Relaxed crystal structures

Bi4MgO8 (P-1), relaxed in r2SCAN:
{"group": "P-1", "cell": {"a": 6.262, "b": 6.27, "c": 6.454, "alpha": 110.5, "beta": 111.82, "gamma": 104.56}, "sites": [["Bi", "1a", 0, 0, 0], ["Bi", "1f", 0.5, 0, 0.5], ["Bi", "2i", 0.2978, 0.4944, 0.7212], ["Mg", "1c", 0, 0.5, 0], ["O", "2i", 0.0048, 0.6644, 0.7684], ["O", "2i", 0.0466, 0.8475, 0.2528], ["O", "2i", 0.3984, 0.6381, 0.1327], ["O", "2i", 0.4153, 0.1889, 0.2351]]}

MgPtO2(OH)2 (P42/m), relaxed in r2SCAN:
{"group": "P4_2/m", "cell": {"a": 10.289, "c": 3.146}, "sites": [["Pt", "4j", 0.8558, 0.1658, 0], ["Mg", "4j", 0.3282, 0.3508, 0], ["O", "4j", 0.0467, 0.1629, 0], ["O", "4j", 0.291, 0.1458, 0], ["O", "4j", 0.6594, 0.186, 0], ["O", "4j", 0.3176, 0.5476, 0], ["H", "4j", 0.6284, 0.0973, 0], ["H", "4j", 0.2238, 0.5555, 0]]}

MgSnO2(OH)2 (P42/m), relaxed in r2SCAN:
{"group": "P4_2/m", "cell": {"a": 10.674, "c": 3.139}, "sites": [["Sn", "4j", 0.8544, 0.1728, 0], ["Mg", "4j", 0.3335, 0.3567, 0], ["O", "4j", 0.0453, 0.1611, 0], ["O", "4j", 0.295, 0.1566, 0], ["O", "4j", 0.6547, 0.1963, 0], ["O", "4j", 0.3241, 0.5464, 0], ["H", "4j", 0.6137, 0.1161, 0], ["H", "4j", 0.2338, 0.5542, 0]]}

MgPtO2(OH)2 (P63/m), relaxed in r2SCAN:
{"group": "P6_3/m", "cell": {"a": 14.518, "c": 3.127}, "sites": [["Pt", "6h", 0.4021, 0.985, 0.25], ["Mg", "6h", 0.7909, 0.0354, 0.25], ["O", "6h", 0.5606, 0.0814, 0.25], ["O", "6h", 0.6284, 0.9463, 0.25], ["O", "6h", 0.2394, 0.8888, 0.25], ["O", "6h", 0.185, 0.0465, 0.25], ["H", "6h", 0.2116, 0.8125, 0.25], ["H", "6h", 0.1091, 0.0004, 0.25]]}

MgPt2O4(OH)2 (P63/m), relaxed in r2SCAN:
{"group": "P6_3/m", "cell": {"a": 19.86, "c": 3.123}, "sites": [["Pt", "6h", 0.2856, 0.9736, 0.25], ["Pt", "6h", 0.5721, 0.0094, 0.25], ["Mg", "6h", 0.8525, 0.0344, 0.25], ["O", "6h", 0.6897, 0.0769, 0.25], ["O", "6h", 0.7337, 0.9739, 0.25], ["O", "6h", 0.1665, 0.9077, 0.25], ["O", "6h", 0.1334, 0.0278, 0.25], ["O", "6h", 0.4019, 0.0392, 0.25], ["O", "6h", 0.4541, 0.9424, 0.25], ["H", "6h", 0.1442, 0.8516, 0.25], ["H", "6h", 0.0777, 0.9963, 0.25]]}

MgPt2O4(OH)F (P63/m), relaxed in r2SCAN:
{"group": "P6_3/m", "cell": {"a": 19.591, "c": 3.111}, "sites": [["Pt", "6h", 0.2838, 0.9767, 0.25], ["Pt", "6h", 0.5726, 0.0083, 0.25], ["Mg", "6h", 0.8566, 0.0305, 0.25], ["O", "6h", 0.692, 0.0753, 0.25], ["O", "6h", 0.7355, 0.9697, 0.25], ["O", "6h", 0.1632, 0.9115, 0.25], ["F", "6h", 0.1355, 0.0298, 0.25], ["O", "6h", 0.4019, 0.042, 0.25], ["O", "6h", 0.4529, 0.9418, 0.25], ["H", "6h", 0.139, 0.8542, 0.25]]}

Mg2Pt3O6(OH)4 (R-3), relaxed in r2SCAN:
{"group": "R-3", "cell": {"a": 29.762, "c": 3.123}, "sites": [["Pt", "9e", 0.5, 0, 0], ["Pt", "18f", 0.2306, 0.1036, 0.1905], ["Mg", "18f", 0.1273, 0.0456, 0.7259], ["O", "18f", 0.2696, 0.0945, 0.6878], ["O", "18f", 0.1948, 0.1155, 0.693], ["O", "18f", 0.1651, 0.0316, 0.2165], ["O", "18f", 0.0918, 0.0633, 0.2385], ["O", "18f", 0.2939, 0.1744, 0.1694], ["H", "18f", 0.1705, 0.0021, 0.2262], ["H", "18f", 0.0614, 0.0294, 0.2357]]}

Mg2Pt2SnO6(OH)4 (R-3), relaxed in r2SCAN:
{"group": "R-3", "cell": {"a": 29.831, "c": 3.147}, "sites": [["Sn", "9e", 0.5, 0, 0], ["Pt", "18f", 0.2295, 0.1041, 0.1918], ["Mg", "18f", 0.1268, 0.0457, 0.7255], ["O", "18f", 0.2669, 0.0932, 0.6893], ["O", "18f", 0.1938, 0.1157, 0.694], ["O", "18f", 0.1646, 0.0323, 0.2157], ["O", "18f", 0.0914, 0.0632, 0.2387], ["O", "18f", 0.2919, 0.1753, 0.1733], ["H", "18f", 0.1706, 0.0032, 0.2257], ["H", "18f", 0.0611, 0.0293, 0.2355]]}

Mg2Pt2SnO6(OH)4 (R-3), relaxed in HSEsol:
{"group": "R-3", "cell": {"a": 29.566, "c": 3.113}, "sites": [["Sn", "9e", 0.5, 0, 0], ["Pt", "18f", 0.2295, 0.1045, 0.1919], ["Mg", "18f", 0.1268, 0.0469, 0.7252], ["O", "18f", 0.2665, 0.0938, 0.6897], ["O", "18f", 0.1943, 0.1165, 0.6938], ["O", "18f", 0.1649, 0.0334, 0.2153], ["O", "18f", 0.0905, 0.0633, 0.2378], ["O", "18f", 0.292, 0.1752, 0.1735], ["H", "18f", 0.1699, 0.0033, 0.2274], ["H", "18f", 0.0613, 0.0282, 0.2341]]}

MgRuO2(OH)2 (P63/m), relaxed in r2SCAN:
{"group": "P6_3/m", "cell": {"a": 14.042, "c": 3.071}, "sites": [["Ru", "6h", 0.4233, 0.9895, 0.25], ["Mg", "6h", 0.7816, 0.0358, 0.25], ["O", "6h", 0.5736, 0.106, 0.25], ["O", "6h", 0.6127, 0.9445, 0.25], ["O", "6h", 0.2528, 0.8883, 0.25], ["O", "6h", 0.1934, 0.0499, 0.25], ["H", "6h", 0.2237, 0.8096, 0.25], ["H", "6h", 0.1148, 0.0025, 0.25]]}

MgPtO2(OH)2 (P21/c), relaxed in r2SCAN:
{"group": "P2_1/c", "cell": {"a": 5.905, "b": 4.377, "c": 5.786, "beta": 116.46}, "sites": [["Mg", "2a", 0, 0, 0], ["Pt", "2d", 0.5, 0, 0.5], ["O", "4e", 0.1832, 0.2446, 0.8256], ["O", "4e", 0.3251, 0.7313, 0.1808], ["H", "4e", 0.2448, 0.0519, 0.7696]]}

MgPtO2(OH)2 (C2/m), relaxed in r2SCAN:
{"group": "C2/m", "cell": {"a": 9.265, "b": 3.123, "c": 5.328, "beta": 99.27}, "sites": [["Mg", "2a", 0, 0, 0], ["Pt", "2d", 0, 0.5, 0.5], ["O", "4i", 0.1074, 0, 0.6884], ["O", "4i", 0.6112, 0, 0.2027], ["H", "4i", 0.7201, 0, 0.2617]]}

MgPtO2(OH)2 (C2/c), relaxed in r2SCAN:
{"group": "C2/c", "cell": {"a": 9.752, "b": 6.181, "c": 5.391, "beta": 109.6}, "sites": [["Pt", "4e", 0, 0.1221, 0.25], ["Mg", "4e", 0, 0.6281, 0.25], ["O", "8f", 0.1071, 0.1192, 0.6437], ["O", "8f", 0.1095, 0.6275, 0.6521], ["H", "8f", 0.2177, 0.6341, 0.7376]]}
